Relaxed surfaces of Cu3PdSb2 (P4mm)

Miller indices refer to the conventional cell with roughly a = 4.0 Å, c = 6.2 Å. A slab's termination, or an adsorbate's site, needn't be the most stable one. Unless it was free, the lattice is the bulk crystal's, which may come from another functional.

A (001) slab (6 Cu, 2 Pd and 4 Sb atoms), relaxed in RPBE with the first 6 atoms held:
12
Lattice="4.0546 0 0 0 4.0546 0 0 0 24.5804" pbc="T T F"
Sb 0 0 5.821
Cu 2.027 2.027 6.179
Cu 2.027 0 7.738
Cu 0 2.027 7.738
Pd 0 0 9.567
Sb 2.027 2.027 9.766
Sb 0 0 12.288
Cu 2.027 2.027 12.522
Cu 2.027 0 14.165
Cu 0 2.027 14.165
Pd 0 0 15.937
Sb 2.027 2.027 16.204

A (001) slab with S added as an adsorbate (24 Cu, 8 Pd, 1 S and 16 Sb atoms), relaxed in RPBE with the first 24 atoms held:
49
Lattice="8.1093 0 0 0 8.1093 0 0 0 24.5804" pbc="T T F"
Sb 2.027 2.027 5.866
Sb 6.082 2.027 5.866
Sb 2.027 6.082 5.866
Sb 6.082 6.082 5.866
Pd 0 0 6.136
Pd 4.055 0 6.136
Pd 0 4.055 6.136
Pd 4.055 4.055 6.136
Cu 2.027 0 7.907
Cu 6.082 0 7.907
Cu 0 2.027 7.907
Cu 4.055 2.027 7.907
Cu 2.027 4.055 7.907
Cu 6.082 4.055 7.907
Cu 0 6.082 7.907
Cu 4.055 6.082 7.907
Cu 2.027 2.027 9.574
Cu 6.082 2.027 9.574
Cu 2.027 6.082 9.574
Cu 6.082 6.082 9.574
Sb 0 0 9.766
Sb 4.055 0 9.766
Sb 0 4.055 9.766
Sb 4.055 4.055 9.766
Sb 1.993 2.015 12.326
Sb 6.117 2.015 12.326
Sb 2 6.121 12.322
Sb 6.109 6.121 12.322
Pd 4.055 0.021 12.439
Pd 4.055 4.062 12.431
Pd 0 4.054 12.462
Pd 0 8.078 12.918
Cu 2.13 4.057 14.267
Cu 5.98 4.057 14.267
Cu 4.055 6.099 14.308
Cu 2.283 0.059 14.377
Cu 5.826 0.059 14.377
Cu 4.055 2.062 14.368
Cu 0 2.392 14.459
Cu 0 5.632 14.494
Sb 0 7.986 15.784
Cu 2.058 2.092 16.007
Cu 6.051 2.092 16.007
Cu 2.119 6.057 15.973
Cu 5.991 6.057 15.973
Sb 4.055 4.081 16.22
Sb 4.055 0.017 16.388
S 0 2.706 16.913
Sb 0 5.264 17.289

A (001) slab with S added as an adsorbate (24 Cu, 8 Pd, 1 S and 16 Sb atoms), relaxed in RPBE with the first 24 atoms held:
49
Lattice="8.1093 0 0 0 8.1093 0 0 0 24.5804" pbc="T T F"
Sb 2.027 2.027 5.866
Sb 6.082 2.027 5.866
Sb 2.027 6.082 5.866
Sb 6.082 6.082 5.866
Pd 0 0 6.136
Pd 4.055 0 6.136
Pd 0 4.055 6.136
Pd 4.055 4.055 6.136
Cu 2.027 0 7.907
Cu 6.082 0 7.907
Cu 0 2.027 7.907
Cu 4.055 2.027 7.907
Cu 2.027 4.055 7.907
Cu 6.082 4.055 7.907
Cu 0 6.082 7.907
Cu 4.055 6.082 7.907
Cu 2.027 2.027 9.574
Cu 6.082 2.027 9.574
Cu 2.027 6.082 9.574
Cu 6.082 6.082 9.574
Sb 0 0 9.766
Sb 4.055 0 9.766
Sb 0 4.055 9.766
Sb 4.055 4.055 9.766
Sb 2.046 2.027 12.26
Sb 6.067 2.027 12.257
Sb 2.054 6.082 12.286
Sb 6.06 6.082 12.286
Pd 0.004 0.066 12.494
Pd 0.004 3.988 12.494
Pd 4.055 0.069 12.562
Pd 4.055 3.986 12.562
Cu 0.002 6.082 14.071
Cu 4.056 6.082 14.229
Cu 8.105 2.027 14.348
Cu 2.03 0.178 14.371
Cu 6.082 0.175 14.369
Cu 2.03 3.877 14.371
Cu 6.082 3.88 14.369
Cu 4.057 2.027 14.581
Cu 2.045 6.082 15.71
Cu 6.066 6.082 15.713
Cu 1.827 2.027 16.214
Cu 6.272 2.027 16.214
Sb 4.056 4.132 16.231
Sb 8.108 4.26 16.193
Sb 8.108 7.904 16.193
Sb 4.056 8.031 16.231
S 8.082 2.027 17.822

A (001) slab (24 Cu, 8 Pd and 16 Sb atoms), relaxed in RPBE with the first 24 atoms held:
48
Lattice="8.1093 0 0 0 8.1093 0 0 0 24.5804" pbc="T T F"
Sb 2.027 2.027 5.866
Sb 6.082 2.027 5.866
Sb 2.027 6.082 5.866
Sb 6.082 6.082 5.866
Pd 0 0 6.136
Pd 4.055 0 6.136
Pd 0 4.055 6.136
Pd 4.055 4.055 6.136
Cu 2.027 0 7.907
Cu 6.082 0 7.907
Cu 0 2.027 7.907
Cu 4.055 2.027 7.907
Cu 2.027 4.055 7.907
Cu 6.082 4.055 7.907
Cu 0 6.082 7.907
Cu 4.055 6.082 7.907
Cu 2.027 2.027 9.574
Cu 6.082 2.027 9.574
Cu 2.027 6.082 9.574
Cu 6.082 6.082 9.574
Sb 0 0 9.766
Sb 4.055 0 9.766
Sb 0 4.055 9.766
Sb 4.055 4.055 9.766
Sb 2.027 2.009 12.267
Sb 6.082 2.009 12.267
Sb 2.028 6.063 12.267
Sb 6.082 6.063 12.267
Pd 0 4.033 12.522
Pd 4.055 4.034 12.519
Pd 0 8.088 12.52
Pd 4.055 8.089 12.52
Cu 0 2.006 14.314
Cu 4.055 2.008 14.313
Cu 2.029 4.036 14.313
Cu 6.08 4.036 14.313
Cu 0 6.062 14.313
Cu 4.055 6.061 14.313
Cu 2.027 8.091 14.313
Cu 6.082 8.091 14.313
Cu 2.028 2.009 15.862
Cu 6.082 2.009 15.862
Cu 2.027 6.064 15.862
Cu 6.082 6.064 15.862
Sb 0 4.035 16.216
Sb 4.055 4.035 16.219
Sb 0 8.09 16.219
Sb 4.055 8.09 16.219
